Relaxed structures from a DFT study of Cl on O's site in amorphous In-Ga oxide (In:Ga = 1:1)

They can include metastable forms and reference structures, such as a clean host or a free molecule. Learned potentials proposed many of the starting structures, and made any amorphous part.

A periodic cell (ClGa36In36O107, charge +1), relaxed in r2SCAN:
180
Lattice="13.1988 0 0 0 13.1988 0 0 0 13.1988" pbc="T T T"
O 6.258 3.475 0.069
In 12.524 9.824 0.078
Ga 7.464 12.253 0.104
In 6.987 7.507 0.265
In 4.893 10.037 0.253
O 0.579 3.859 0.414
Ga 10.512 12.97 0.392
Ga 5.981 1.64 0.483
Ga 5.03 4.755 0.508
O 2.271 6.213 0.638
O 9.019 6.899 0.564
O 3.021 9.061 0.662
O 11.912 11.801 0.743
O 1.582 11.933 1.032
Ga 10.443 7.889 1.116
O 12.941 1.209 1.29
In 8.875 2.85 1.265
O 10.901 3.499 1.261
In 12.329 5.035 1.284
O 6.601 9.223 1.369
O 5.814 6.105 1.519
O 9.792 0.93 1.629
O 12.103 7.058 1.554
O 4.711 0.963 1.688
O 0.583 9.47 1.748
Ga 0.029 12.634 1.718
O 3.804 4.051 1.773
O 4.095 11.141 1.751
O 10.791 9.465 1.884
Ga 2.356 10.33 1.895
O 7.104 12.213 1.9
O 7.173 1.919 2.118
Ga 11.856 2.32 2.308
Ga 3.908 2.347 2.554
In 2.831 5.926 2.617
Ga 13.165 8.07 2.794
O 8.217 4.181 2.882
In 5.247 12.363 2.888
O 12.883 3.776 3.031
Ga 6.981 9.223 3.12
In 8.331 0.261 3.192
O 2.29 1.826 3.268
Ga 5.885 6.26 3.392
O 1.042 6.734 3.447
O 12.976 12.304 3.484
O 4.243 7.104 3.609
Ga 6.821 3.038 3.652
Cl 10.365 6.719 3.656
O 7.196 7.482 3.742
In 10.602 10.262 3.735
Ga 1.213 3.241 3.826
O 2.43 10.117 3.751
O 9.948 12.252 3.755
O 11.398 1.584 3.858
O 5.035 2.517 4.02
O 2.465 4.545 4.208
Ga 9.195 4.873 4.204
O 12.51 9.025 4.248
O 8.561 9.678 4.183
O 5.743 10.064 4.173
Ga 11.492 13.013 4.445
O 6.08 4.791 4.541
O 7.986 1.911 4.634
O 6.897 12.519 4.616
O 4.181 12.909 4.587
In 3.994 8.951 4.74
In 0.676 10.791 4.678
In 2.466 0.798 5.154
O 10.425 4.018 5.196
In 8.656 7.786 5.323
O 0.8 2.328 5.433
In 4.216 3.795 5.482
In 1.337 6.225 5.512
O 11.624 11.039 5.481
In 11.926 2.583 5.649
O 8.409 5.754 5.693
In 7.428 10.738 5.703
O 2.513 7.98 5.806
Ga 5.514 12.98 5.838
O 1.357 12.459 5.855
O 11.532 0.493 6.15
O 13.162 4.689 6.307
Ga 7.722 1.813 6.453
Ga 6.828 5.183 6.532
O 10.246 8.307 6.543
In 12.147 9.052 6.47
O 3.208 2.184 6.585
O 5.45 6.702 6.645
O 5.962 1.316 6.713
O 2.859 5.058 6.678
O 4.901 9.487 6.708
O 0.812 10.102 6.718
Ga 9.745 4.167 6.91
O 7.605 8.821 6.884
O 8.044 3.533 6.968
O 0.186 7.405 7.037
O 5.451 4.112 7.14
O 9.015 11.246 7.169
O 6.286 11.761 7.188
In 1.529 3.403 7.265
In 10.976 12.074 7.271
O 3.781 12.57 7.318
Ga 1.9 8.71 7.431
Ga 1.869 11.71 7.443
O 11.054 2.956 7.541
Ga 5.965 8.221 7.537
O 8.771 0.831 7.616
Ga 3.996 6.093 7.685
Ga 4.663 10.949 7.86
O 10.259 5.503 8.042
In 12.336 5.791 7.961
In 4.469 1.216 8.23
In 9.377 9.332 8.207
O 2.894 10.288 8.172
O 11.469 10.204 8.263
O 7.212 5.577 8.41
O 2.913 7.423 8.399
Ga 10.216 1.661 8.504
In 7.822 12.356 8.676
O 0.957 4.856 8.819
O 11.271 0.201 8.962
O 1.053 2.176 8.988
Ga 5.804 4.198 8.996
O 0.92 12.187 8.983
Ga 8.811 6.069 9.062
O 4.348 2.987 9.228
O 4.543 5.543 9.384
O 5.883 8.139 9.36
O 1.085 9.032 9.395
O 6.263 0.363 9.619
O 9.378 7.737 9.581
O 8.27 10.455 9.725
O 4.966 10.793 9.734
Ga 1.486 0.573 9.811
O 12.467 6.832 9.831
In 1.454 6.895 9.759
In 12.877 10.548 9.816
O 3.327 0.538 9.935
O 9.523 2.496 9.976
Ga 0.75 3.666 10.207
In 2.893 9.834 10.289
O 6.705 3.392 10.436
O 8.878 12.995 10.434
In 6.571 9.622 10.666
Ga 10.708 13.03 10.68
In 7.752 1.544 10.783
O 8.92 5.342 10.798
In 4.894 6.897 10.856
O 11.2 11.241 10.925
O 12.358 3.162 11.006
In 4.86 12.633 11.012
In 3.926 2.685 11.18
O 2.923 7.819 11.186
In 10.44 3.841 11.32
O 1.052 5.505 11.364
O 0.982 0.319 11.613
O 1.881 2.978 11.555
Ga 12.673 6.544 11.642
In 9.495 10.283 11.603
In 9.585 7.155 11.661
O 0.629 10.587 11.742
Ga 7.365 4.4 11.834
O 3.299 11.294 11.795
O 8.105 8.745 11.925
O 6.422 5.967 12.068
O 5.423 8.509 12.132
O 11.165 0.81 12.173
O 4.823 1.192 12.21
O 3.87 4.645 12.227
O 6.212 11.334 12.247
O 11.255 5.661 12.359
Ga 1.664 11.97 12.377
In 13.184 1.971 12.548
O 8.78 3.374 12.492
O 0.317 7.963 12.46
O 10.835 8.722 12.499
Ga 2.026 4.638 12.734
O 7.412 0.829 12.772
Ga 2.093 7.822 12.922
O 9.202 11.722 13.077

A periodic cell (ClGa36In36O107, charge +1), relaxed in HSE06:
180
Lattice="13.1988 0 0 0 13.1988 0 0 0 13.1988" pbc="T T T"
O 6.233 3.483 0.051
In 12.524 9.814 0.092
Ga 7.445 12.278 0.072
In 6.995 7.493 0.262
In 4.93 10.018 0.29
O 0.563 3.86 0.396
Ga 10.495 12.955 0.385
Ga 5.971 1.66 0.466
Ga 5.01 4.752 0.519
O 2.294 6.218 0.647
O 9.023 6.912 0.552
O 3.037 9.078 0.648
O 11.888 11.787 0.753
O 1.569 11.918 1.013
Ga 10.457 7.874 1.112
O 12.955 1.194 1.268
In 8.901 2.836 1.292
O 10.925 3.474 1.295
In 12.316 5.026 1.26
O 6.611 9.191 1.387
O 5.83 6.092 1.516
O 9.732 0.894 1.608
O 12.105 7.034 1.573
O 4.682 1.024 1.679
O 0.592 9.452 1.742
Ga 0.018 12.617 1.705
O 3.803 4.082 1.81
O 4.104 11.145 1.751
O 10.804 9.437 1.898
Ga 2.361 10.328 1.885
O 7.051 12.256 1.861
O 7.164 1.935 2.104
Ga 11.945 2.337 2.317
Ga 3.895 2.388 2.587
In 2.829 5.937 2.634
Ga 13.168 8.066 2.801
In 5.204 12.444 2.838
O 8.252 4.15 2.915
O 12.933 3.793 3.019
Ga 6.988 9.179 3.139
In 8.308 0.235 3.172
O 2.293 1.861 3.328
Ga 5.897 6.247 3.391
O 1.067 6.759 3.469
O 12.968 12.269 3.468
O 4.26 7.099 3.604
Ga 6.832 3.03 3.656
Cl 10.376 6.717 3.67
O 7.229 7.444 3.74
O 2.439 10.108 3.742
In 10.59 10.251 3.727
O 9.936 12.235 3.717
O 11.447 1.554 3.83
Ga 1.219 3.276 3.894
O 5.038 2.546 4.034
O 2.481 4.57 4.241
Ga 9.223 4.869 4.221
O 12.522 9.037 4.247
O 8.565 9.658 4.191
O 5.765 9.98 4.219
Ga 11.479 12.977 4.413
O 7.963 1.865 4.628
O 6.1 4.793 4.553
O 6.884 12.477 4.585
O 4.19 12.938 4.572
In 3.996 8.936 4.746
In 0.693 10.788 4.664
In 2.48 0.812 5.181
O 10.46 4.003 5.199
In 8.67 7.777 5.333
O 0.768 2.358 5.48
In 4.234 3.807 5.511
In 1.357 6.25 5.528
O 11.59 11.029 5.467
In 11.891 2.504 5.656
O 8.437 5.752 5.705
In 7.405 10.709 5.696
O 2.525 7.986 5.822
O 1.372 12.463 5.831
Ga 5.532 12.974 5.813
O 11.488 0.454 6.117
O 0.006 4.767 6.325
Ga 7.715 1.813 6.451
Ga 6.852 5.174 6.542
In 12.141 9.075 6.455
O 3.196 2.206 6.594
O 10.25 8.315 6.551
O 5.96 1.299 6.709
O 2.883 5.059 6.705
O 5.46 6.691 6.681
O 4.896 9.478 6.729
O 0.81 10.119 6.698
O 8.078 3.528 6.935
Ga 9.777 4.164 6.909
O 7.61 8.81 6.881
O 0.192 7.46 7.048
O 5.489 4.09 7.15
O 8.994 11.237 7.171
O 6.276 11.754 7.167
In 1.516 3.439 7.274
In 10.945 12.06 7.26
O 3.77 12.577 7.315
Ga 1.881 8.718 7.436
Ga 1.857 11.716 7.431
O 11.04 2.914 7.535
Ga 5.974 8.223 7.542
O 8.739 0.832 7.63
Ga 3.998 6.106 7.711
Ga 4.652 10.954 7.849
O 10.3 5.488 8.049
In 12.363 5.843 7.965
In 4.467 1.222 8.22
In 9.375 9.333 8.207
O 11.471 10.214 8.249
O 2.882 10.296 8.157
O 7.25 5.565 8.409
O 2.896 7.425 8.409
Ga 10.184 1.651 8.52
In 7.803 12.341 8.665
O 0.944 4.866 8.839
O 11.233 0.184 8.947
O 1.04 2.19 8.98
Ga 5.825 4.202 9.007
O 0.906 12.2 8.965
Ga 8.845 6.065 9.059
O 4.401 2.969 9.257
O 4.569 5.55 9.396
O 5.895 8.153 9.367
O 1.095 9.058 9.413
O 6.241 0.337 9.61
O 9.398 7.738 9.574
O 8.257 10.449 9.722
O 4.956 10.788 9.724
Ga 1.474 0.582 9.793
In 1.462 6.915 9.783
O 12.493 6.858 9.84
In 12.869 10.559 9.808
O 3.314 0.557 9.916
O 9.52 2.477 10.009
Ga 0.723 3.665 10.206
In 2.912 9.832 10.262
O 6.759 3.403 10.428
O 8.851 12.998 10.408
In 7.717 1.528 10.745
In 6.568 9.637 10.672
Ga 10.677 13.014 10.668
O 8.948 5.354 10.794
In 4.923 6.92 10.846
O 11.159 11.224 10.881
O 12.338 3.174 11.024
In 4.827 12.632 11
In 3.885 2.664 11.18
O 2.946 7.83 11.186
In 10.423 3.847 11.329
O 1.058 5.526 11.372
O 1.855 2.981 11.542
O 0.976 0.329 11.595
Ga 12.681 6.561 11.65
In 9.492 10.269 11.605
In 9.585 7.159 11.659
O 0.551 10.615 11.749
O 3.246 11.31 11.733
Ga 7.36 4.395 11.857
O 8.11 8.743 11.915
O 6.426 5.973 12.057
O 5.442 8.518 12.14
O 11.161 0.772 12.162
O 4.804 1.183 12.198
O 6.18 11.336 12.248
O 3.848 4.596 12.253
O 11.269 5.673 12.361
Ga 1.63 11.967 12.355
In 13.176 1.964 12.532
O 0.337 7.966 12.473
O 10.842 8.716 12.506
O 8.8 3.452 12.556
O 7.388 0.848 12.735
Ga 2.013 4.644 12.735
Ga 2.113 7.822 12.925
O 9.174 11.723 13.048

A periodic cell (ClGa36In36O107, charge -1), relaxed in r2SCAN:
180
Lattice="13.1988 0 0 0 13.1988 0 0 0 13.1988" pbc="T T T"
O 6.289 3.457 0.066
Ga 7.445 12.223 0.078
In 4.817 10.048 0.231
In 6.988 7.544 0.275
Ga 10.481 12.894 0.341
O 0.58 3.845 0.386
Ga 5.985 1.609 0.496
Ga 5.053 4.733 0.502
O 2.298 6.158 0.608
O 8.971 6.873 0.652
O 2.948 9.034 0.651
O 11.78 11.629 0.804
O 1.448 11.849 0.955
O 12.921 1.136 1.224
In 8.873 2.77 1.236
O 10.921 3.433 1.195
In 12.329 5.019 1.272
O 6.496 9.251 1.339
O 5.799 6.107 1.507
O 9.749 0.839 1.577
O 3.94 11.223 1.624
O 4.712 0.928 1.706
O 0.434 9.38 1.723
Ga 13.117 12.55 1.686
O 3.82 4.025 1.764
Ga 2.239 10.31 1.84
O 11.883 6.953 1.855
O 7.048 12.126 1.863
O 7.183 1.804 2.096
Ga 9.984 6.896 2.234
Ga 11.887 2.277 2.257
Ga 3.941 2.329 2.56
In 2.816 5.885 2.592
O 8.165 4.089 2.812
Ga 13.062 8.036 2.897
In 5.166 12.249 2.892
O 12.903 3.732 2.998
Ga 6.862 9.363 3.097
In 8.314 0.137 3.165
O 9.862 8.436 3.204
O 2.323 1.823 3.267
Ga 5.863 6.296 3.375
O 1.107 6.802 3.456
O 13.065 12.45 3.48
Ga 6.895 2.975 3.616
O 4.195 7.094 3.557
O 7.077 7.608 3.713
O 2.329 10.146 3.685
O 9.993 12.184 3.686
O 11.38 1.558 3.79
Ga 1.22 3.208 3.826
Ga 9.405 5.077 3.778
O 5.428 10.166 3.941
O 5.096 2.558 4.004
O 2.457 4.53 4.198
O 12.529 9.21 4.239
In 10.416 10.198 4.163
O 8.188 9.965 4.276
O 6.828 12.479 4.549
Ga 11.492 13.012 4.455
O 7.972 1.802 4.621
O 6.071 4.88 4.57
In 3.89 8.952 4.601
O 4.17 12.973 4.614
In 0.634 10.883 4.685
O 10.307 3.967 4.947
In 8.748 7.878 5.058
In 2.427 0.797 5.158
Cl 11.594 6.597 5.19
O 0.76 2.265 5.394
In 4.264 3.823 5.474
O 8.517 5.866 5.522
In 1.35 6.208 5.504
O 11.743 11.293 5.498
In 11.859 2.655 5.551
Ga 5.606 0.01 5.712
O 2.566 7.984 5.795
In 7.154 10.696 5.869
O 1.335 12.476 5.907
O 11.335 0.636 6.133
O 10.181 9.024 6.104
O 0.066 4.594 6.301
Ga 7.756 1.954 6.43
Ga 6.87 5.312 6.423
In 12.226 8.918 6.453
O 3.23 2.208 6.555
Ga 9.687 4.473 6.618
O 5.465 6.813 6.607
O 5.953 1.509 6.668
O 2.884 5.08 6.659
O 5.209 9.685 6.651
O 0.83 10.067 6.705
O 8.026 3.703 6.825
O 7.711 8.738 6.904
O 5.443 4.299 7.142
In 1.558 3.369 7.235
O 0.358 7.375 7.204
O 8.987 11.395 7.219
O 6.241 12.041 7.208
In 11.003 12.151 7.292
O 10.989 3.208 7.417
Ga 1.942 8.684 7.422
O 3.669 12.613 7.423
Ga 1.886 11.679 7.455
Ga 6.05 8.25 7.557
O 8.714 1.033 7.684
Ga 4.08 6.07 7.658
Ga 4.69 11.06 7.849
O 10.224 5.689 7.92
In 12.326 5.688 7.884
In 9.376 9.436 8.124
O 2.977 10.229 8.082
In 4.501 1.224 8.227
O 11.502 10.173 8.192
Ga 10.24 1.867 8.399
O 7.28 5.682 8.373
O 3.005 7.423 8.399
In 7.834 12.485 8.683
O 0.987 4.813 8.789
O 11.289 0.391 8.884
O 1.068 2.145 8.965
Ga 5.904 4.268 8.971
O 0.955 12.139 9.005
Ga 8.86 6.222 9.089
O 4.472 3.001 9.214
O 4.597 5.553 9.389
O 5.854 8.197 9.368
O 1.13 9.03 9.39
O 6.257 0.437 9.646
In 1.456 6.855 9.649
O 9.425 7.899 9.551
O 8.211 10.534 9.695
O 4.971 10.844 9.715
Ga 1.503 0.549 9.795
O 12.474 6.729 9.791
In 12.858 10.502 9.789
O 3.341 0.611 9.972
O 9.606 2.566 9.978
Ga 0.775 3.641 10.185
In 2.957 9.793 10.224
O 6.818 3.484 10.407
O 8.9 13.085 10.425
Ga 10.736 13.179 10.592
In 6.585 9.647 10.688
O 11.195 11.394 10.73
In 7.8 1.626 10.796
In 4.895 6.915 10.846
O 8.999 5.503 10.85
O 12.371 3.177 10.985
In 4.858 12.654 11.019
In 3.945 2.667 11.141
O 2.908 7.788 11.163
In 10.462 3.918 11.325
O 1.112 5.467 11.311
In 9.527 10.339 11.429
O 1.893 2.937 11.535
O 0.954 0.286 11.578
Ga 12.713 6.456 11.586
O 0.587 10.526 11.707
O 3.262 11.275 11.738
Ga 7.407 4.469 11.851
In 9.698 7.265 11.881
O 8.121 8.77 11.949
O 6.401 5.985 12.084
O 5.389 8.535 12.11
O 10.947 8.92 12.101
O 11.186 0.792 12.181
O 4.806 1.195 12.235
O 3.889 4.592 12.22
O 6.167 11.337 12.225
Ga 1.616 11.919 12.316
O 11.319 5.645 12.427
In 13.169 1.952 12.517
O 8.793 3.381 12.465
O 0.3 7.819 12.527
O 7.404 0.807 12.745
Ga 2.047 4.59 12.708
Ga 2.099 7.757 12.891
O 9.168 11.676 12.997
In 12.527 9.682 13.179

A periodic cell (ClGa36In36O107, charge -1), relaxed in HSE06:
180
Lattice="13.1988 0 0 0 13.1988 0 0 0 13.1988" pbc="T T T"
O 6.258 3.448 0.073
Ga 7.427 12.227 0.06
In 6.992 7.525 0.288
In 4.848 10.023 0.269
Ga 10.459 12.873 0.327
O 0.551 3.849 0.358
Ga 5.966 1.602 0.492
Ga 5.026 4.72 0.528
O 2.293 6.16 0.606
O 2.953 9.042 0.629
O 8.969 6.878 0.678
O 11.76 11.619 0.793
O 1.424 11.846 0.913
O 12.934 1.133 1.194
O 10.939 3.413 1.228
In 8.906 2.747 1.269
In 12.31 5.015 1.25
O 6.503 9.219 1.362
O 5.817 6.079 1.517
O 9.701 0.791 1.562
O 3.926 11.239 1.586
O 4.702 0.954 1.723
O 0.425 9.364 1.692
Ga 13.1 12.545 1.654
O 3.801 4.033 1.796
Ga 2.22 10.321 1.791
O 7.005 12.132 1.84
O 11.883 6.928 1.88
O 7.19 1.789 2.083
Ga 11.972 2.296 2.263
Ga 9.98 6.891 2.262
Ga 3.935 2.342 2.592
In 2.788 5.873 2.59
O 8.186 4.042 2.858
Ga 13.065 8.037 2.889
In 5.133 12.241 2.886
O 12.957 3.748 2.978
Ga 6.832 9.344 3.132
In 8.284 0.09 3.15
O 9.843 8.432 3.224
O 2.326 1.857 3.327
Ga 5.851 6.293 3.385
O 13.035 12.425 3.444
O 1.123 6.831 3.476
O 4.177 7.091 3.505
Ga 6.911 2.917 3.611
O 2.293 10.156 3.634
O 7.061 7.601 3.744
O 9.966 12.154 3.679
O 11.416 1.543 3.761
Ga 9.408 5.066 3.813
Ga 1.223 3.241 3.893
O 5.355 10.145 3.885
O 5.109 2.602 4.01
O 2.464 4.558 4.228
O 12.53 9.217 4.22
In 10.402 10.182 4.165
O 8.156 9.951 4.3
Ga 11.469 12.989 4.415
In 3.825 8.939 4.498
O 6.807 12.432 4.542
O 7.957 1.738 4.627
O 6.05 4.922 4.614
O 4.178 13.008 4.601
In 0.626 10.9 4.664
O 10.345 3.969 4.965
In 8.747 7.873 5.074
In 2.448 0.824 5.189
Cl 11.575 6.618 5.226
O 0.732 2.292 5.438
In 4.291 3.848 5.501
O 8.535 5.866 5.542
In 1.389 6.234 5.515
O 11.741 11.283 5.479
In 11.825 2.588 5.56
Ga 5.613 13.193 5.709
O 2.603 7.999 5.794
In 7.203 10.703 5.921
O 1.368 12.48 5.874
O 11.291 0.596 6.092
O 10.187 9.04 6.095
O 0.113 4.667 6.31
Ga 7.746 1.943 6.434
Ga 6.886 5.311 6.442
In 12.236 8.948 6.422
O 3.223 2.242 6.565
Ga 9.712 4.452 6.636
O 5.944 1.502 6.658
O 2.917 5.095 6.679
O 5.493 6.814 6.662
O 5.294 9.722 6.682
O 0.851 10.084 6.673
O 8.044 3.691 6.791
O 7.75 8.721 6.923
In 1.555 3.41 7.24
O 5.471 4.29 7.171
O 0.371 7.429 7.179
O 8.989 11.386 7.241
O 6.267 12.067 7.217
In 10.998 12.138 7.271
O 10.973 3.149 7.41
Ga 1.953 8.701 7.411
Ga 1.903 11.684 7.429
O 3.692 12.628 7.411
Ga 6.081 8.267 7.571
O 8.684 1.031 7.705
Ga 4.1 6.082 7.685
Ga 4.713 11.077 7.848
In 12.359 5.756 7.867
O 10.268 5.641 7.952
In 9.4 9.433 8.129
O 2.998 10.242 8.053
In 4.514 1.241 8.228
O 11.524 10.185 8.164
Ga 10.211 1.849 8.426
O 7.324 5.657 8.387
O 3 7.428 8.397
In 7.831 12.475 8.7
O 0.98 4.833 8.8
O 11.257 0.363 8.871
O 1.055 2.166 8.949
Ga 5.928 4.276 8.997
O 0.956 12.159 8.964
Ga 8.898 6.222 9.096
O 4.52 2.989 9.256
O 4.622 5.563 9.411
O 5.871 8.211 9.383
O 1.159 9.063 9.384
O 9.46 7.903 9.53
O 6.245 0.421 9.657
In 1.477 6.878 9.663
O 8.21 10.525 9.708
O 4.971 10.844 9.714
Ga 1.498 0.566 9.763
O 12.516 6.771 9.78
In 12.869 10.521 9.757
O 3.333 0.626 9.949
O 9.594 2.55 10.009
Ga 0.748 3.65 10.176
In 2.985 9.798 10.193
O 6.859 3.487 10.423
O 8.887 13.089 10.416
Ga 10.719 13.139 10.583
In 6.587 9.656 10.704
O 11.163 11.352 10.685
In 7.772 1.609 10.778
In 4.93 6.936 10.845
O 9.032 5.522 10.856
O 12.347 3.193 10.989
In 4.831 12.652 11.016
In 3.908 2.647 11.15
O 2.934 7.8 11.155
In 10.437 3.928 11.325
O 1.115 5.485 11.308
In 9.526 10.301 11.435
O 0.942 0.303 11.541
O 1.865 2.943 11.516
Ga 12.719 6.473 11.573
O 0.523 10.56 11.689
O 3.214 11.295 11.672
Ga 7.378 4.441 11.905
In 9.695 7.247 11.921
O 8.12 8.745 11.944
O 6.404 5.981 12.092
O 5.405 8.537 12.125
O 10.926 8.901 12.144
O 11.186 0.748 12.165
O 4.773 1.179 12.238
O 6.139 11.33 12.229
O 3.866 4.545 12.254
Ga 1.585 11.929 12.274
O 11.336 5.654 12.42
In 13.151 1.948 12.49
O 8.809 3.44 12.533
O 0.318 7.836 12.501
O 7.37 0.807 12.72
Ga 2.025 4.592 12.7
Ga 2.11 7.755 12.878
O 9.141 11.668 12.966
In 12.523 9.679 13.162
